Relaxed surfaces of Cu2NiAl (P4/mmm)

Miller indices refer to the conventional cell with roughly a = 3.5 Å, c = 3.7 Å. A slab's termination, or an adsorbate's site, needn't be the most stable one. Unless it was free, the lattice is the bulk crystal's, which may come from another functional.

A (111) slab (5 Al, 10 Cu and 5 Ni atoms), relaxed in r2SCAN:
20
Lattice="4.9942 0 0 2.4971 4.4872 0 0 0 22.4388" pbc="T T F"
Al 2.497 3.087 6.973
Cu 1.249 0.843 7.073
Cu 3.745 0.843 7.073
Ni 4.994 3.065 7.207
Ni 2.497 1.708 9.129
Al 4.994 1.694 9.158
Cu 3.736 3.953 9.154
Cu 6.252 3.953 9.154
Al 2.497 0.318 11.219
Ni 4.994 0.318 11.219
Cu 3.746 2.562 11.219
Cu 6.243 2.562 11.219
Cu 1.239 1.171 13.285
Cu 3.755 1.171 13.285
Al 2.497 3.43 13.281
Ni 4.994 3.416 13.31
Ni 2.497 2.058 15.232
Cu 3.746 4.28 15.366
Cu 6.242 4.28 15.366
Al 4.994 2.037 15.466

A (111) slab with H added as an adsorbate (15 Al, 30 Cu, 1 H and 15 Ni atoms), relaxed in r2SCAN with the first 36 atoms held:
61
Lattice="7.4913 4.4872 0 -7.4913 4.4872 0 0 0 22.4388" pbc="T T F"
Al -2.497 3.087 5.723
Al 2.497 3.087 5.723
Al 0 7.574 5.723
Cu -1.249 0.843 5.823
Cu 1.249 0.843 5.823
Cu -3.746 5.331 5.823
Cu -1.248 5.331 5.823
Cu 1.248 5.331 5.823
Cu 3.746 5.331 5.823
Ni -4.994 3.065 5.957
Ni 0 3.065 5.957
Ni 4.994 3.065 5.957
Ni -2.497 1.708 7.879
Al 0 1.694 7.908
Ni 2.497 1.708 7.879
Cu -6.252 3.953 7.904
Cu -3.736 3.953 7.904
Cu -1.258 3.953 7.904
Cu 1.258 3.953 7.904
Cu 3.736 3.953 7.904
Cu 6.252 3.953 7.904
Al -2.497 6.181 7.908
Ni 0 6.195 7.879
Al 2.497 6.181 7.908
Ni 0 0.318 9.969
Cu -3.746 2.562 9.969
Cu -1.249 2.562 9.969
Cu 1.249 2.562 9.969
Cu 3.746 2.562 9.969
Al -4.994 4.806 9.969
Ni -2.497 4.806 9.969
Al 0 4.806 9.969
Ni 2.497 4.806 9.969
Al 4.994 4.806 9.969
Cu -1.249 7.049 9.969
Cu 1.249 7.049 9.969
Cu -1.237 1.157 12.042
Cu 1.236 1.157 12.042
Al -2.496 3.424 12.029
Ni 0 3.413 12.045
Al 2.495 3.424 12.029
Cu -3.739 5.651 12.024
Cu -1.252 5.661 12.042
Cu 1.251 5.661 12.042
Cu 3.738 5.651 12.024
Al 0 7.912 12.011
Ni -5.002 3.41 12.064
Ni 5.001 3.41 12.064
Ni -2.489 2.048 13.98
Ni 2.487 2.048 13.98
Ni -0.001 6.574 14.014
Cu -6.234 4.288 14.148
Cu -3.746 4.267 14.11
Cu -1.25 4.285 14.11
Cu 1.248 4.285 14.11
Cu 3.744 4.267 14.11
Cu 6.232 4.288 14.148
Al -0.001 2.065 14.195
Al -2.524 6.504 14.187
Al 2.523 6.504 14.187
H -0.001 7.851 15.002

A (111) slab with H added as an adsorbate (15 Al, 30 Cu, 1 H and 15 Ni atoms), relaxed in r2SCAN with the first 36 atoms held:
61
Lattice="7.4913 4.4872 0 -7.4913 4.4872 0 0 0 22.4388" pbc="T T F"
Al -2.497 3.087 5.723
Al 2.497 3.087 5.723
Al 0 7.574 5.723
Cu -1.249 0.843 5.823
Cu 1.249 0.843 5.823
Cu -3.746 5.331 5.823
Cu -1.248 5.331 5.823
Cu 1.248 5.331 5.823
Cu 3.746 5.331 5.823
Ni -4.994 3.065 5.957
Ni 0 3.065 5.957
Ni 4.994 3.065 5.957
Ni -2.497 1.708 7.879
Al 0 1.694 7.908
Ni 2.497 1.708 7.879
Cu -6.252 3.953 7.904
Cu -3.736 3.953 7.904
Cu -1.258 3.953 7.904
Cu 1.258 3.953 7.904
Cu 3.736 3.953 7.904
Cu 6.252 3.953 7.904
Al -2.497 6.181 7.908
Ni 0 6.195 7.879
Al 2.497 6.181 7.908
Ni 0 0.318 9.969
Cu -3.746 2.562 9.969
Cu -1.249 2.562 9.969
Cu 1.249 2.562 9.969
Cu 3.746 2.562 9.969
Al -4.994 4.806 9.969
Ni -2.497 4.806 9.969
Al 0 4.806 9.969
Ni 2.497 4.806 9.969
Al 4.994 4.806 9.969
Cu -1.249 7.049 9.969
Cu 1.249 7.049 9.969
Cu -1.244 1.173 12.029
Cu 1.239 1.169 12.036
Ni -4.994 3.408 12.045
Al -2.509 3.438 12.05
Ni -0.002 3.416 12.039
Ni 4.996 3.416 12.039
Cu -3.736 5.656 12.036
Cu -1.253 5.661 12.029
Cu 1.258 5.651 12.026
Cu 3.736 5.651 12.026
Al 0.012 7.925 12.05
Al 2.497 3.411 12.053
Ni -2.511 2.058 13.981
Ni 0.014 6.545 13.981
Ni 2.497 2.029 14.059
Cu -1.251 4.289 14.108
Cu 1.246 4.271 14.108
Cu 3.748 4.271 14.108
Cu 6.245 4.289 14.108
Al -0.025 2.055 14.195
Cu -6.242 4.28 14.177
Cu -3.747 4.28 14.177
Al -2.472 6.542 14.195
Al 2.497 6.509 14.2
H -4.994 5.178 15.022

A (111) slab with CH3 added as an adsorbate (15 Al, 1 C, 30 Cu, 3 H and 15 Ni atoms), relaxed in r2SCAN with the first 36 atoms held:
64
Lattice="7.4913 4.4872 0 -7.4913 4.4872 0 0 0 22.4388" pbc="T T F"
Al -2.497 3.087 5.723
Al 2.497 3.087 5.723
Al 0 7.574 5.723
Cu -1.249 0.843 5.823
Cu 1.249 0.843 5.823
Cu -3.746 5.331 5.823
Cu -1.248 5.331 5.823
Cu 1.248 5.331 5.823
Cu 3.746 5.331 5.823
Ni -4.994 3.065 5.957
Ni 0 3.065 5.957
Ni 4.994 3.065 5.957
Ni -2.497 1.708 7.879
Al 0 1.694 7.908
Ni 2.497 1.708 7.879
Cu -6.252 3.953 7.904
Cu -3.736 3.953 7.904
Cu -1.258 3.953 7.904
Cu 1.258 3.953 7.904
Cu 3.736 3.953 7.904
Cu 6.252 3.953 7.904
Al -2.497 6.181 7.908
Ni 0 6.195 7.879
Al 2.497 6.181 7.908
Ni 0 0.318 9.969
Cu -3.746 2.562 9.969
Cu -1.249 2.562 9.969
Cu 1.249 2.562 9.969
Cu 3.746 2.562 9.969
Al -4.994 4.806 9.969
Ni -2.497 4.806 9.969
Al 0 4.806 9.969
Ni 2.497 4.806 9.969
Al 4.994 4.806 9.969
Cu -1.249 7.049 9.969
Cu 1.249 7.049 9.969
Cu -1.243 1.163 12.013
Ni -4.994 3.416 12.037
Al -2.503 3.423 12.025
Al 2.497 3.415 12.033
Cu -1.255 5.65 12.013
Cu 1.261 5.635 12.047
Cu 3.733 5.635 12.047
Al 0.006 7.91 12.025
Cu 1.255 1.178 12.053
Ni 0.007 3.417 12.062
Ni 4.987 3.417 12.062
Cu -3.752 5.665 12.053
Ni -2.514 2.047 13.977
Ni 0.017 6.534 13.977
Al -0.056 2.002 14.134
Ni 2.497 2.099 14.081
Cu -6.247 4.284 14.108
Cu -3.742 4.284 14.108
Cu -1.249 4.26 14.105
Cu 6.243 4.26 14.105
Al -2.441 6.489 14.134
Cu 1.247 4.27 14.155
Cu 3.747 4.27 14.155
Al 2.497 6.565 14.162
C 2.497 3.342 15.771
H 2.497 2.308 16.162
H 1.62 3.837 16.216
H 3.374 3.837 16.216

A (111) slab with CH3 added as an adsorbate (15 Al, 1 C, 30 Cu, 3 H and 15 Ni atoms), relaxed in r2SCAN with the first 36 atoms held:
64
Lattice="7.4913 4.4872 0 -7.4913 4.4872 0 0 0 22.4388" pbc="T T F"
Al -2.497 3.087 5.723
Al 2.497 3.087 5.723
Al 0 7.574 5.723
Cu -1.249 0.843 5.823
Cu 1.249 0.843 5.823
Cu -3.746 5.331 5.823
Cu -1.248 5.331 5.823
Cu 1.248 5.331 5.823
Cu 3.746 5.331 5.823
Ni -4.994 3.065 5.957
Ni 0 3.065 5.957
Ni 4.994 3.065 5.957
Ni -2.497 1.708 7.879
Al 0 1.694 7.908
Ni 2.497 1.708 7.879
Cu -6.252 3.953 7.904
Cu -3.736 3.953 7.904
Cu -1.258 3.953 7.904
Cu 1.258 3.953 7.904
Cu 3.736 3.953 7.904
Cu 6.252 3.953 7.904
Al -2.497 6.181 7.908
Ni 0 6.195 7.879
Al 2.497 6.181 7.908
Ni 0 0.318 9.969
Cu -3.746 2.562 9.969
Cu -1.249 2.562 9.969
Cu 1.249 2.562 9.969
Cu 3.746 2.562 9.969
Al -4.994 4.806 9.969
Ni -2.497 4.806 9.969
Al 0 4.806 9.969
Ni 2.497 4.806 9.969
Al 4.994 4.806 9.969
Cu -1.249 7.049 9.969
Cu 1.249 7.049 9.969
Cu -1.237 1.169 12.018
Ni -4.997 3.403 12.045
Al -2.494 3.414 12.02
Ni 0.003 3.415 12.041
Cu -3.735 5.656 12.046
Cu -1.261 5.651 12.025
Cu 1.253 5.654 12.015
Al 0.01 7.913 12.02
Cu 1.26 1.185 12.071
Al 2.508 3.413 12.052
Ni 5.004 3.404 12.065
Cu 3.733 5.629 12.052
Ni -2.508 2.037 13.979
Ni -0.03 6.543 13.971
Ni 2.498 2.043 14.084
Cu -3.753 4.223 14.074
Cu -6.246 4.267 14.115
Cu -1.279 4.28 14.104
Cu 1.192 4.302 14.077
Cu 6.256 4.283 14.084
Al -0.031 2.041 14.18
Cu 3.733 4.289 14.164
Al -2.508 6.517 14.204
Al 2.462 6.515 14.199
C 3.597 2.641 15.825
H 2.669 2.143 16.153
H 3.571 3.656 16.245
H -3.088 6.608 16.365

A (111) slab with CH3 added as an adsorbate (15 Al, 1 C, 30 Cu, 3 H and 15 Ni atoms), relaxed in r2SCAN with the first 36 atoms held:
64
Lattice="7.4913 4.4872 0 -7.4913 4.4872 0 0 0 22.4388" pbc="T T F"
Al -2.497 3.087 5.723
Al 2.497 3.087 5.723
Al 0 7.574 5.723
Cu -1.249 0.843 5.823
Cu 1.249 0.843 5.823
Cu -3.746 5.331 5.823
Cu -1.248 5.331 5.823
Cu 1.248 5.331 5.823
Cu 3.746 5.331 5.823
Ni -4.994 3.065 5.957
Ni 0 3.065 5.957
Ni 4.994 3.065 5.957
Ni -2.497 1.708 7.879
Al 0 1.694 7.908
Ni 2.497 1.708 7.879
Cu -6.252 3.953 7.904
Cu -3.736 3.953 7.904
Cu -1.258 3.953 7.904
Cu 1.258 3.953 7.904
Cu 3.736 3.953 7.904
Cu 6.252 3.953 7.904
Al -2.497 6.181 7.908
Ni 0 6.195 7.879
Al 2.497 6.181 7.908
Ni 0 0.318 9.969
Cu -3.746 2.562 9.969
Cu -1.249 2.562 9.969
Cu 1.249 2.562 9.969
Cu 3.746 2.562 9.969
Al -4.994 4.806 9.969
Ni -2.497 4.806 9.969
Al 0 4.806 9.969
Ni 2.497 4.806 9.969
Al 4.994 4.806 9.969
Cu -1.249 7.049 9.969
Cu 1.249 7.049 9.969
Cu -1.242 1.177 12.024
Cu 1.238 1.163 12.019
Ni -5.002 3.408 12.047
Al -2.497 3.429 12.014
Ni 0.007 3.409 12.045
Al 2.501 3.43 12.017
Cu 1.26 5.651 12.018
Cu 3.739 5.665 12.023
Al -0.004 7.918 12.016
Ni 4.994 3.383 12.14
Cu -3.725 5.665 12.062
Cu -1.268 5.664 12.061
Ni -2.497 2.06 13.972
Ni 2.48 2.069 13.953
Ni 0.017 6.556 13.953
Cu -6.235 4.284 14.104
Cu -3.744 4.264 14.083
Cu -1.25 4.265 14.083
Cu 1.24 4.285 14.104
Cu 3.726 4.302 14.089
Cu 6.262 4.301 14.09
Al 0.004 2.041 14.22
Al 2.492 6.527 14.222
Al -2.497 6.522 14.559
C -2.514 6.753 16.551
H 4.976 3.319 16.841
H -3.407 6.282 16.967
H -1.632 6.279 16.985
